Relaxed structures: Pm-3m TbZn(100) on Fm-3m TiC(100)

4 cells of TbZn(100) on 5 of TiC(100), with [001] along [01-3]; the film is strained by −3.6% and −3.6% in the plane and +3.7% along its normal. The learned potential PET-MAD placed the film on the substrate, for up to three pairs of terminations. DFT then relaxed up to 6 Å on each side of the interface, with the rest of the substrate held and the rest of the film rigid, and the same atoms of each slab alone.

The interface (30 C, 16 Tb, 30 Ti and 16 Zn atoms), relaxed in r2SCAN+rVV10:
92
Lattice="3.0589 6.1178 0 -6.1178 3.0589 0 0 0 40.32" pbc="T T F"
C -0.001 0 7.119
C -3.06 3.059 7.119
C -0.001 3.059 7.119
C -3.06 6.118 7.119
C -0.001 6.118 7.119
Ti -1.531 1.53 7.22
Ti -4.59 4.589 7.22
Ti -1.531 4.589 7.22
Ti 1.528 4.589 7.22
Ti -1.531 7.648 7.22
Ti -0.001 0.002 9.309
C -1.531 1.529 9.293
Ti -3.06 3.061 9.309
Ti -0.001 3.061 9.309
C -4.59 4.588 9.293
C -1.531 4.588 9.293
C 1.528 4.588 9.293
Ti -3.06 6.12 9.309
Ti -0.001 6.12 9.309
C -1.531 7.647 9.293
C -3.059 3.058 11.446
C 0 3.058 11.446
C -3.059 6.117 11.446
C 0 6.117 11.446
C 3.059 6.117 11.446
Ti -1.531 1.532 11.454
Ti -4.589 4.591 11.454
Ti -1.531 4.591 11.454
Ti 1.528 4.591 11.454
Ti -1.53 7.65 11.454
Ti 0 0.001 13.6
C -1.532 1.526 13.624
Ti -3.068 3.049 13.585
Ti 0.011 3.051 13.585
C -4.594 4.592 13.624
C -1.53 4.59 13.634
C 1.534 4.588 13.624
Ti -3.071 6.128 13.585
Ti 0.008 6.13 13.585
C -1.528 7.653 13.624
Ti -1.518 1.538 15.738
Ti -4.581 4.578 15.739
Ti -1.53 4.59 15.651
Ti 1.522 4.602 15.739
Ti -1.542 7.641 15.739
C 0 0.002 15.81
C -3.047 3.065 15.797
C -0.005 3.072 15.797
C -3.055 6.107 15.796
C -0.012 6.115 15.796
Ti -3.057 3.027 17.827
Ti 0.034 3.064 17.826
Ti -3.092 6.117 17.826
Ti -0.003 6.152 17.825
Ti 0 0.002 17.872
C -1.536 1.518 18.025
C -4.601 4.596 18.023
C 1.542 4.584 18.021
C -1.524 7.661 18.022
C -1.529 4.59 18.575
Tb -1.196 2.169 20.391
Tb -3.958 4.265 20.39
Tb 0.904 4.927 20.388
Tb -1.859 7.023 20.391
Zn 0.003 0.009 22.177
Zn -3.058 1.543 22.406
Zn 1.533 3.071 22.407
Zn -1.526 4.597 22.358
Tb -0.676 2.322 24.141
Tb -3.804 3.751 24.141
Tb 0.751 5.45 24.139
Tb -2.376 6.877 24.142
Zn 0.003 0.011 26.006
Zn -3.056 1.541 26.006
Zn 1.533 3.07 26.006
Zn -1.526 4.6 26.006
Tb -0.762 2.306 27.845
Tb -3.821 3.835 27.845
Tb 0.768 5.364 27.845
Tb -2.291 6.894 27.845
Zn 0.005 0.013 29.692
Zn -3.054 1.542 29.692
Zn 1.535 3.072 29.692
Zn -1.524 4.601 29.692
Tb -0.763 2.3 31.536
Tb -3.822 3.83 31.536
Tb 0.767 5.359 31.536
Tb -2.292 6.889 31.536
Zn -3.054 1.537 33.27
Zn -6.113 3.066 33.27
Zn -1.525 4.596 33.27
Zn -4.584 6.125 33.27

The strained slab of Pm-3m TbZn(100) alone (16 Tb and 16 Zn atoms), relaxed in r2SCAN+rVV10:
32
Lattice="3.0589 6.1178 0 -6.1178 3.0589 0 0 0 25.92" pbc="T T F"
Tb -0.762 2.313 6.554
Tb -3.821 3.843 6.554
Tb 0.767 5.372 6.554
Tb -2.292 6.902 6.554
Zn 0.003 0.02 8.316
Zn -3.056 1.55 8.316
Zn 1.532 3.079 8.316
Zn -1.527 4.609 8.316
Tb -0.762 2.315 10.208
Tb -3.821 3.845 10.208
Tb 0.768 5.374 10.208
Tb -2.291 6.904 10.208
Zn 0.003 0.022 12.052
Zn -3.056 1.551 12.052
Zn 1.533 3.08 12.052
Zn -1.526 4.61 12.052
Tb -0.762 2.316 13.892
Tb -3.821 3.845 13.892
Tb 0.768 5.375 13.892
Tb -2.291 6.904 13.892
Zn 0.005 0.023 15.739
Zn -3.054 1.552 15.739
Zn 1.535 3.082 15.739
Zn -1.524 4.611 15.739
Tb -0.763 2.311 17.583
Tb -3.822 3.84 17.583
Tb 0.767 5.37 17.583
Tb -2.292 6.899 17.583
Zn 0.005 0.018 19.317
Zn -3.054 1.547 19.317
Zn 1.534 3.077 19.317
Zn -1.525 4.606 19.317

The interface (30 C, 16 Tb, 30 Ti and 16 Zn atoms), relaxed in r2SCAN+rVV10:
92
Lattice="3.0589 6.1178 0 -6.1178 3.0589 0 0 0 40.32" pbc="T T F"
C -0.001 0 7.322
C -3.06 3.059 7.322
C -0.001 3.059 7.322
C -3.06 6.118 7.322
C -0.001 6.118 7.322
Ti -1.531 1.53 7.422
Ti -4.59 4.589 7.422
Ti -1.531 4.589 7.422
Ti 1.528 4.589 7.422
Ti -1.531 7.648 7.422
Ti -0.001 0.002 9.511
C -1.531 1.529 9.495
Ti -3.06 3.061 9.511
Ti -0.001 3.061 9.511
C -4.59 4.588 9.495
C -1.531 4.588 9.495
C 1.528 4.588 9.495
Ti -3.06 6.12 9.511
Ti -0.001 6.12 9.511
C -1.531 7.647 9.495
C -3.059 3.058 11.648
C 0 3.058 11.648
C -3.059 6.117 11.648
C 0 6.117 11.648
C 3.059 6.117 11.648
Ti -1.531 1.532 11.656
Ti -4.589 4.591 11.656
Ti -1.531 4.591 11.656
Ti 1.528 4.591 11.656
Ti -1.53 7.65 11.656
C -1.53 1.532 13.821
Ti -3.056 3.06 13.799
Ti -0.004 3.06 13.799
C -4.589 4.589 13.835
C -1.531 4.588 13.821
C 1.53 4.589 13.821
Ti -3.059 6.122 13.799
Ti -0.001 6.119 13.801
Ti 3.058 6.116 13.799
C -1.531 7.649 13.821
Ti -1.522 1.526 15.943
Ti -4.589 4.589 15.928
Ti -1.538 4.593 15.943
Ti 1.525 4.581 15.943
Ti -1.526 7.656 15.943
C -6.109 3.06 15.999
C -3.06 3.069 15.999
C 0 3.051 15.999
C -3.068 6.118 15.999
C -0.001 6.119 15.966
Ti 0 6.119 17.992
C -1.519 1.521 18.139
Ti -0.017 3.034 18.061
Ti -3.043 3.085 18.061
C -1.541 4.598 18.141
C 1.52 4.578 18.139
Ti -3.085 6.134 18.061
C -1.521 7.659 18.14
Ti -3.034 9.161 18.061
C -4.589 4.589 18.313
Zn -1.477 1.007 20.118
Zn 1.007 4.538 20.118
Zn -1.581 5.115 20.12
Zn -1.001 7.701 20.119
Tb -4.59 4.588 20.878
Tb -1.529 3.06 22.158
Tb -3.056 7.644 22.155
Tb 0.006 6.119 22.378
Zn -0.49 0.849 23.89
Zn -3.908 2.564 23.892
Zn 0.852 3.554 23.892
Zn -2.559 5.269 23.895
Tb -1.527 3.059 25.803
Tb -4.586 4.588 25.803
Tb 0.002 6.118 25.803
Tb -3.057 7.647 25.803
Zn -0.762 0.765 27.642
Zn -3.821 2.294 27.642
Zn 0.767 3.824 27.642
Zn -2.292 5.353 27.642
Tb -1.528 3.056 29.463
Tb -4.587 4.586 29.463
Tb 0.001 6.115 29.463
Tb -3.058 7.645 29.463
Zn -0.764 0.763 31.36
Zn -3.823 2.292 31.36
Zn 0.766 3.822 31.36
Zn -2.293 5.351 31.36
Tb -1.53 3.051 33.09
Tb -4.589 4.58 33.09
Tb -0.001 6.11 33.09
Tb -3.06 7.639 33.09

The strained slab of Pm-3m TbZn(100) alone (16 Tb and 16 Zn atoms), relaxed in r2SCAN+rVV10:
32
Lattice="3.0589 6.1178 0 -6.1178 3.0589 0 0 0 25.92" pbc="T T F"
Zn -1.202 0.615 6.532
Zn -3.67 1.849 6.532
Zn 0.623 4.263 6.533
Zn -1.846 5.497 6.533
Tb -4.582 4.586 7.787
Tb -1.524 3.056 8.299
Tb -3.053 7.645 8.299
Tb 0.006 6.116 8.577
Zn -0.486 0.853 10.084
Zn -3.909 2.564 10.084
Zn 0.862 3.55 10.083
Zn -2.56 5.261 10.083
Tb -1.523 3.057 12.031
Tb -4.582 4.587 12.031
Tb 0.006 6.116 12.031
Tb -3.053 7.646 12.031
Zn -0.758 0.763 13.87
Zn -3.817 2.293 13.87
Zn 0.771 3.822 13.87
Zn -2.288 5.351 13.87
Tb -1.524 3.055 15.692
Tb -4.583 4.584 15.692
Tb 0.005 6.114 15.692
Tb -3.054 7.643 15.692
Zn -0.76 0.761 17.589
Zn -3.819 2.291 17.589
Zn 0.77 3.82 17.589
Zn -2.289 5.349 17.589
Tb -1.526 3.049 19.318
Tb -4.585 4.579 19.318
Tb 0.003 6.108 19.318
Tb -3.056 7.638 19.318
